Relaxed structures from a DFT study of the reaction H2* + F* → HF* + H* on Mo(110) precovered with 7.1 F per nm²

They can include metastable forms and reference structures, such as a clean host or a free molecule. Learned potentials proposed many of the starting structures, and made any amorphous part.

A slab (F8Mo64), relaxed in rev-vdW-DF2 with the first 32 atoms held:
72
Lattice="10.9074 0 0 -3.6358 10.2836 0 0 0 22.5" pbc="T T F"
Mo 0 0 6
Mo 2.727 0 6
Mo 5.454 0 6
Mo 8.181 0 6
Mo -0.909 2.571 6
Mo 1.818 2.571 6
Mo 4.545 2.571 6
Mo 7.272 2.571 6
Mo -1.818 5.142 6
Mo 0.909 5.142 6
Mo 3.636 5.142 6
Mo 6.363 5.142 6
Mo -2.727 7.713 6
Mo 0 7.713 6
Mo 2.727 7.713 6
Mo 5.454 7.713 6
Mo 0.909 1.285 8.226
Mo 3.636 1.285 8.226
Mo 6.363 1.285 8.226
Mo 9.089 1.285 8.226
Mo 0 3.856 8.226
Mo 2.727 3.856 8.226
Mo 5.454 3.856 8.226
Mo 8.181 3.856 8.226
Mo -0.909 6.427 8.226
Mo 1.818 6.427 8.226
Mo 4.545 6.427 8.226
Mo 7.272 6.427 8.226
Mo -1.818 8.998 8.226
Mo 0.909 8.998 8.226
Mo 3.636 8.998 8.226
Mo 6.363 8.998 8.226
Mo -0.902 2.57 10.442
Mo -2.719 7.722 10.447
Mo 5.452 7.708 10.44
Mo 2.719 0.01 10.476
Mo 1.816 2.578 10.484
Mo 4.55 2.563 10.504
Mo 7.256 2.567 10.488
Mo -1.807 5.13 10.453
Mo 0.902 5.145 10.467
Mo 3.657 5.126 10.468
Mo 6.37 5.131 10.473
Mo 0.004 7.708 10.463
Mo 2.718 7.718 10.467
Mo -3.623 10.277 10.471
Mo 1.829 10.271 10.47
Mo 4.538 10.275 10.471
Mo 9.231 1.274 12.563
Mo 8.188 3.727 12.567
Mo 2.685 4.005 12.626
Mo 7.292 6.338 12.568
Mo -1.098 6.4 12.645
Mo 4.493 6.538 12.6
Mo 6.36 9.053 12.636
Mo 3.708 1.115 12.669
Mo 6.235 1.266 12.718
Mo 0.868 1.459 12.675
Mo 5.441 3.781 12.717
Mo 0.088 3.853 12.681
Mo 1.985 6.434 12.65
Mo -1.77 8.822 12.663
Mo 0.75 8.999 12.651
Mo 3.841 9.017 12.656
F 5.793 5.731 14.073
F 2.256 1.231 14.224
F 6.808 2.997 14.18
F 3.946 3.599 14.242
F -0.429 5.195 14.245
F 1.397 7.734 14.212
F -3.138 9.077 14.24
F 3.252 10.257 14.258
